Relaxed surfaces of SeBeO4 (I-4)

Miller indices refer to the conventional cell with roughly a = 4.7 Å, c = 7.2 Å. A slab's termination, or an adsorbate's site, needn't be the most stable one. Unless it was free, the lattice is the bulk crystal's, which may come from another functional.

A (100) slab (5 Be, 20 O and 5 Se atoms), relaxed in r2SCAN:
30
Lattice="4.6609 0 0 0 7.1074 0 0 0 25.5463" pbc="T T F"
O 0.717 6.157 6.903
O 3.401 0.842 7.42
Se 0.012 7.05 8.003
Be 2.446 1.499 8.433
O 1.011 1.086 8.728
O 3.04 2.673 9.275
O 3.965 6.257 9.284
O 1.168 4.484 9.718
Se 2.32 3.584 10.448
Be 4.656 5.374 10.417
O 3.496 4.48 11.152
O 1.608 2.663 11.605
O 0.724 6.217 11.614
O 3.499 0.926 12.052
Se 0 0.015 12.773
Be 2.33 1.792 12.773
O 1.162 0.926 13.494
O 3.053 2.663 13.942
O 3.937 6.217 13.933
O 1.165 4.48 14.394
Se 2.341 3.584 15.098
Be 0.005 5.374 15.129
O 3.493 4.484 15.828
O 1.621 2.673 16.272
O 0.696 6.257 16.263
O 3.65 1.086 16.818
Be 2.215 1.499 17.113
Se 4.649 7.05 17.543
O 1.26 0.842 18.126
O 3.944 6.157 18.644

A (100) slab (5 Be, 20 O and 5 Se atoms), relaxed in r2SCAN with the first 12 atoms held:
30
Lattice="4.6609 0 0 0 7.1074 0 0 0 25.1105" pbc="T T F"
Se 2.33 3.554 10.449
Be 0 5.331 10.449
O 3.493 4.461 11.169
O 1.61 2.647 11.611
O 0.72 6.201 11.617
O 3.499 0.907 12.059
Se 0 0 12.779
Be 2.33 1.777 12.779
O 1.162 0.907 13.5
O 3.051 2.647 13.947
O 3.941 6.201 13.941
O 1.168 4.461 14.389
O 0.572 6.134 6.884
O 3.173 0.724 7.364
O 0.952 2.174 7.676
Se 4.445 6.975 7.966
Be 2.378 1.833 8.126
O 0.748 1.168 8.751
O 3.07 2.627 9.306
O 3.899 6.198 9.315
O 1.178 4.47 9.733
Se 2.338 3.565 15.102
Be 0.016 5.366 15.136
O 3.49 4.468 15.84
O 1.613 2.655 16.275
O 0.683 6.24 16.272
O 3.648 1.056 16.83
Be 2.193 1.426 17.059
Se 4.599 6.971 17.598
O 1.263 0.786 18.113

A (112) slab (5 Be, 20 O and 5 Se atoms), relaxed in r2SCAN with the first 12 atoms held:
30
Lattice="4.8467 0 0 0 6.5916 0 0 0 26.0044" pbc="T T F"
O 2.518 1.965 11.783
O 0.124 6.279 11.805
O 2.093 4.627 12.241
O 4.54 3.608 12.269
Se 2.97 3.296 12.629
Be 0.547 4.944 12.629
O 2.73 2.983 14.221
O 0.277 5.26 14.2
O 2.299 0.312 14.686
O 4.698 1.331 14.658
Se 0.729 0 15.045
Be 3.152 1.648 15.045
O 2.13 1.942 6.884
O 4.135 3.637 7.399
O 1.697 4.604 7.514
Se 2.57 3.199 7.746
Be 0.258 4.614 8.057
O 4.651 5.388 9.32
O 2.407 2.986 9.394
O 1.956 0.306 9.866
O 4.37 1.39 9.863
Se 0.381 0.047 10.224
Be 2.799 1.679 10.207
O 2.899 1.922 16.604
O 0.472 6.171 16.618
O 2.453 4.541 17.063
Be 0.929 4.727 17.077
O 0.025 3.531 17.332
Se 3.264 3.175 17.618
O 2.969 2.833 19.133

A (110) slab (10 Be, 40 O and 10 Se atoms), relaxed in r2SCAN with the first 30 atoms held:
60
Lattice="6.5916 0 0 0 7.1074 0 0 0 30.3789" pbc="T T F"
O 2.983 2.647 11.889
O 6.279 6.201 11.889
Be 1.648 1.777 12.206
Be 4.944 5.331 12.206
O 0.312 2.647 12.523
O 3.608 6.201 12.523
O 1.965 0.907 13.542
O 5.26 4.461 13.542
Se 3.296 0 13.854
Se 0 3.554 13.854
O 4.627 0.907 14.166
O 1.331 4.461 14.166
O 6.279 2.647 15.185
O 2.983 6.201 15.185
Be 4.944 1.777 15.502
Be 1.648 5.331 15.502
O 3.608 2.647 15.819
O 0.312 6.201 15.819
O 5.26 0.907 16.837
O 1.965 4.461 16.837
Se 0 0 17.15
Se 3.296 3.554 17.15
O 1.331 0.907 17.462
O 4.627 4.461 17.462
O 2.983 2.647 18.481
O 6.279 6.201 18.481
Be 1.648 1.777 18.798
Be 4.944 5.331 18.798
O 0.312 2.647 19.114
O 3.608 6.201 19.114
O 1.764 1.548 7.023
Se 3.067 0.25 7.156
Se 0.586 2.931 7.252
O 4.481 1.051 7.523
O 1.482 4.285 7.635
O 2.769 6.463 8.523
O 6.358 2.577 8.654
Be 4.958 1.773 8.902
Be 1.648 5.325 8.891
O 3.649 2.697 9.233
O 0.266 6.137 9.221
O 5.211 0.836 10.208
O 2.034 4.54 10.267
Se 6.57 7.082 10.539
Se 3.321 3.575 10.577
O 1.297 0.907 10.85
O 4.668 4.45 10.894
O 1.891 0.819 20.134
O 5.252 4.468 20.087
Se 6.552 3.546 20.454
Se 3.215 7.02 20.48
O 4.481 0.872 20.913
O 1.174 4.537 20.892
Be 4.457 2.29 21.614
O 6.034 2.638 21.719
O 2.989 6.012 21.749
O 3.302 3.16 21.825
Be 2.517 4.425 21.803
O 2.329 4.231 23.523
O 1.268 3.774 23.955

A (301) slab (7 Be, 28 O and 7 Se atoms), relaxed in r2SCAN with the first 18 atoms held:
42
Lattice="4.6609 0 0 -2.3305 10.9128 0 0 0 25.2776" pbc="T T F"
O 1.61 1.84 10.739
O 3.493 3.706 10.694
O 3.499 0.044 10.805
Se 2.33 9.917 11.315
O 0.72 5.31 11.503
Be 2.33 0.741 11.694
O -1.168 10.65 12.212
O -1.162 6.988 12.322
O 1.61 8.783 12.256
Se 0 5.948 12.832
O 3.051 1.341 13.021
Be 2.33 7.684 13.212
O 1.162 6.68 13.73
O 1.168 3.018 13.84
O -0.72 4.814 13.774
Se 2.33 1.979 14.35
O -1.61 8.284 14.539
Be 0 3.715 14.73
O 0.799 6.263 6.903
O -1.176 7.906 7.798
Se 0.074 6.866 8.17
O 3.05 2.233 8.441
Be 2.498 8.281 8.901
O 1.074 7.829 9.143
O 1.216 4.016 9.3
O -0.658 5.841 9.251
Se 2.382 2.918 9.707
O -1.578 9.261 10.018
Be -0.006 4.629 10.096
O 1.623 0.835 15.349
O 3.487 2.686 15.278
O 1.378 10.113 15.574
Se 2.408 8.876 15.907
Be -0.071 10.489 15.906
O 0.69 4.302 16.084
O -0.988 9.531 16.738
O 1.635 7.803 16.882
O -1.067 6.068 16.996
Be 2.165 6.39 17.372
Se -0.058 4.803 17.469
O 1.184 5.604 18.248
O -0.765 3.719 18.384
